Relaxed structures from a DFT study of the Al-rich antiphase boundary on (1 1 1) with displacement vector 1/2[1 -1 1] in CsCl-type RuAl

They can include metastable forms and reference structures, such as a clean host or a free molecule. Learned potentials proposed many of the starting structures, and made any amorphous part.

The faulted cell (Al24Ru22), relaxed in r2SCAN:
46
Lattice="4.2186 0 -0.0004 2.1093 3.6535 -0.0003 -2.1135 -1.219 40.089" pbc="T T T"
Ru 0 0 0
Al 4.219 2.436 0.861
Ru 2.109 1.218 1.721
Al 0 0 2.578
Ru 4.219 2.435 3.446
Al 2.109 1.218 4.32
Ru 0 0 5.144
Al 4.219 2.435 6.04
Ru 2.109 1.217 6.92
Al 0 -0.001 7.673
Ru 4.218 2.435 8.726
Al 2.108 1.217 9.444
Al -0.003 -0.002 10.6
Ru 4.214 2.434 11.318
Al 2.105 1.216 12.371
Ru -0.004 -0.002 13.124
Al 4.214 2.433 14.004
Ru 2.105 1.216 14.9
Al -0.004 -0.002 15.724
Ru 4.214 2.434 16.598
Al 2.105 1.216 17.466
Ru -0.004 -0.002 18.323
Al 4.214 2.434 19.183
Ru 2.105 1.217 20.044
Al -0.004 -0.001 20.905
Ru 4.215 2.435 21.765
Al 2.105 1.217 22.623
Ru -0.004 0 23.49
Al 4.214 2.436 24.365
Ru 2.105 1.218 25.189
Al -0.004 0 26.085
Ru 4.214 2.436 26.965
Al 2.105 1.218 27.717
Ru -0.004 -0.001 28.771
Al 4.213 2.435 29.489
Al 2.102 1.216 30.644
Ru -0.008 -0.001 31.363
Al 4.21 2.434 32.416
Ru 2.101 1.216 33.168
Al -0.008 -0.002 34.049
Ru 4.21 2.434 34.945
Al 2.101 1.216 35.768
Ru -0.009 -0.002 36.643
Al 4.21 2.434 37.511
Ru 2.101 1.216 38.368
Al -0.009 -0.002 39.228
